Relaxed structures: P3121 BaZnO2(01-12) on F-43m InP(110)

1 cell of BaZnO2(01-12) on 3 of InP(110), with [2-1-10] along [001]; the film is strained by +2.6% and +0.4% in the plane and −1.2% along its normal. The learned potential PET-MAD placed the film on the substrate, for up to three pairs of terminations. DFT then relaxed up to 6 Å on each side of the interface, with the rest of the substrate held and the rest of the film rigid, and the same atoms of each slab alone.

The interface (21 Ba, 33 In, 42 O, 33 P and 21 Zn atoms), relaxed in r2SCAN+rVV10:
150
Lattice="0 5.886 0 -12.4861 0 0 0 0 56" pbc="T T F"
P -10.407 4.235 7.574
P -6.245 4.235 7.574
P -2.083 4.235 7.574
In -8.327 5.468 8.235
In -4.165 5.468 8.235
In -0.003 5.468 8.235
In -10.403 2.93 9.794
In -6.24 2.93 9.794
In -2.079 2.93 9.794
P -12.484 1.466 9.894
P -8.322 1.466 9.894
P -4.16 1.466 9.894
P -10.404 4.383 11.928
P -6.242 4.383 11.928
P -2.08 4.383 11.928
In -12.484 5.865 11.988
In -8.322 5.865 11.988
In -4.16 5.865 11.988
P -8.324 1.472 14.034
P -4.162 1.472 14.034
P 0 1.472 14.034
In -10.405 2.943 14.034
In -6.243 2.943 14.034
In -2.081 2.943 14.034
In -8.324 0 16.115
In -4.162 0 16.115
In 0 0 16.115
P -10.405 4.415 16.115
P -6.243 4.415 16.115
P -2.081 4.415 16.115
P -8.324 1.472 18.196
P -4.162 1.472 18.196
P 0 1.472 18.196
In -10.405 2.943 18.196
In -6.243 2.943 18.196
In -2.081 2.943 18.196
In -8.324 0 20.277
In -4.162 0 20.277
In 0 0 20.277
P -10.405 4.415 20.277
P -6.243 4.415 20.277
P -2.081 4.415 20.277
P -8.324 1.472 22.358
P -4.162 1.472 22.358
P 0 1.472 22.358
In -10.405 2.943 22.358
In -6.243 2.943 22.358
In -2.081 2.943 22.358
In -0.029 0.003 24.436
P -10.418 4.424 24.415
P -6.226 4.414 24.427
In -8.318 5.853 24.404
In -4.147 0.017 24.46
P -2.093 4.397 24.461
P -8.308 1.424 26.481
P -0.016 1.535 26.485
In -10.365 2.912 26.457
In -6.254 2.93 26.494
P -4.173 1.477 26.569
In -2.119 3.003 26.614
In -12.345 5.733 28.34
In -8.311 5.652 28.387
In -4.342 5.747 28.532
P -10.378 4.193 28.609
P -6.291 4.128 28.693
P -2.098 4.498 28.708
O -12.194 0.387 30.386
O -8.317 0.431 30.475
O -4.697 0.518 30.532
Zn -1.721 0.12 30.798
Zn -6.491 0.806 30.902
Ba -0.066 3.098 31.032
Zn -10.366 0.289 31.136
Ba -3.957 3.114 31.099
Ba -8.488 3.365 31.14
O -2.04 1.68 31.773
O -10.343 1.952 32.087
O -1.992 4.698 32.136
O -6.555 2.102 32.373
O -10.221 4.857 32.632
Ba -4.007 0.336 33.509
Ba -0.065 0.346 33.645
Zn -10.686 3.198 33.567
Zn -2.018 3.608 33.745
Ba -8.358 0.538 33.763
O -3.855 3.004 33.755
Zn -5.84 3.073 33.942
O -0.164 3.07 33.892
O -6.359 4.849 34.499
O -9.883 2.287 35.028
O -2.249 5.182 35.176
O -5.94 1.897 35.535
Zn -6.383 0.16 36.22
O -11.937 0.112 36.349
Ba -12.298 3.327 36.44
Ba -3.934 3.419 36.448
Zn -10.163 0.895 36.457
Ba -8.038 3.312 36.473
O -8.397 0.085 36.583
Zn -1.48 0.175 36.686
O -1.96 1.905 37.359
O -5.586 5.138 37.705
O -10.386 2.239 37.939
O -1.591 4.84 38.297
Zn -2.034 3.103 38.983
O -7.588 3.055 39.111
Ba -7.949 0.384 39.202
Ba -3.689 0.369 39.236
Ba -12.071 0.476 39.211
Zn -5.814 3.838 39.219
O -4.048 3.028 39.346
Zn -9.617 3.118 39.449
O -10.098 4.848 40.121
O -1.237 2.195 40.467
O -6.037 5.182 40.701
O -9.728 1.897 41.06
Zn -10.171 0.16 41.745
O -3.239 0.112 41.874
Zn -1.465 0.895 41.982
Ba -11.826 3.312 41.998
Ba -3.6 3.327 41.965
Ba -7.722 3.419 41.973
O -12.185 0.085 42.108
Zn -5.268 0.175 42.211
O -5.748 1.905 42.884
O -9.374 5.138 43.23
O -1.66 2.228 43.437
O -5.375 4.849 43.8
Zn -5.812 3.128 44.523
Ba -7.495 0.394 44.571
Ba -3.31 0.533 44.706
O -11.384 3.04 44.653
Ba -11.8 0.341 44.763
O -7.849 3.046 44.789
Zn -9.633 3.813 44.757
Zn -0.915 3.117 44.966
O -1.457 4.865 45.455
O -5.128 2.385 46.151
O -9.767 5.041 46.366
O -1.063 1.84 46.534
O -7.094 0.182 47.202
Zn -5.314 0.675 47.168
Zn -1.511 0.154 47.31
O -3.603 0.062 47.373
Zn -9.085 0.528 47.399
Ba -7.453 3.416 47.36
Ba -11.559 3.385 47.621
Ba -2.96 3.385 47.653
O -9.416 2.135 48.114
O -0.994 4.681 48.435

The strained slab of P3121 BaZnO2(01-12) alone (21 Ba, 42 O and 21 Zn atoms), relaxed in r2SCAN+rVV10:
84
Lattice="0 5.886 0 -12.4861 0 0 0 0 32" pbc="T T F"
O -10.643 4.685 6.778
O -2.232 2.139 7.101
Ba -8.675 3.384 7.567
Ba -0.076 3.381 7.619
O -8.038 0.051 7.847
Zn -2.552 0.522 7.805
Zn -10.14 0.162 7.914
Ba -4.192 3.41 7.863
O -4.537 0.179 8.014
Zn -6.324 0.66 8.037
O -10.571 1.861 8.675
O -1.867 5.037 8.849
O -6.505 2.366 9.055
O -10.21 4.88 9.756
Zn -10.721 3.125 10.257
O -3.796 3.053 10.432
Ba -12.339 0.356 10.478
Ba -8.327 0.532 10.513
Zn -2.011 3.82 10.467
Ba -4.154 0.402 10.644
O -0.262 3.033 10.582
Zn -5.844 3.128 10.689
O -6.278 4.852 11.4
O -9.975 2.214 11.771
O -2.251 5.181 11.963
O -5.941 1.896 12.322
Zn -6.384 0.159 13.007
O -11.939 0.111 13.136
Zn -10.164 0.894 13.244
Ba -12.299 3.326 13.227
Ba -3.935 3.418 13.235
Ba -8.04 3.311 13.26
O -8.398 0.083 13.37
Zn -1.481 0.173 13.473
O -1.962 1.903 14.146
O -5.587 5.136 14.492
O -10.388 2.238 14.726
O -1.592 4.839 15.084
Zn -2.035 3.102 15.77
O -7.59 3.054 15.898
Ba -7.95 0.383 15.989
Ba -3.691 0.368 16.023
Ba -12.072 0.475 15.998
Zn -5.815 3.837 16.006
O -4.049 3.026 16.133
Zn -9.618 3.116 16.236
O -10.099 4.846 16.909
O -1.238 2.193 17.254
O -6.039 5.181 17.488
O -9.729 1.896 17.847
Zn -10.172 0.159 18.532
O -3.24 0.111 18.661
Zn -1.466 0.894 18.769
Ba -11.828 3.311 18.785
Ba -3.601 3.326 18.752
Ba -7.723 3.418 18.76
O -12.186 0.083 18.895
Zn -5.269 0.173 18.998
O -5.75 1.903 19.671
O -9.375 5.136 20.017
O -1.661 2.227 20.224
O -5.376 4.848 20.587
Zn -5.814 3.127 21.31
Ba -7.496 0.393 21.358
O -11.385 3.039 21.44
Ba -3.311 0.532 21.492
Zn -9.634 3.812 21.544
Ba -11.801 0.34 21.55
O -7.851 3.045 21.576
Zn -0.916 3.116 21.753
O -1.458 4.864 22.242
O -5.13 2.384 22.938
O -9.768 5.04 23.154
O -1.065 1.839 23.321
O -7.095 0.181 23.989
Zn -5.315 0.674 23.955
Zn -1.512 0.153 24.097
Ba -7.455 3.414 24.147
O -3.605 0.061 24.16
Zn -9.086 0.527 24.186
Ba -11.56 3.383 24.408
Ba -2.961 3.384 24.44
O -9.417 2.134 24.901
O -0.995 4.68 25.222
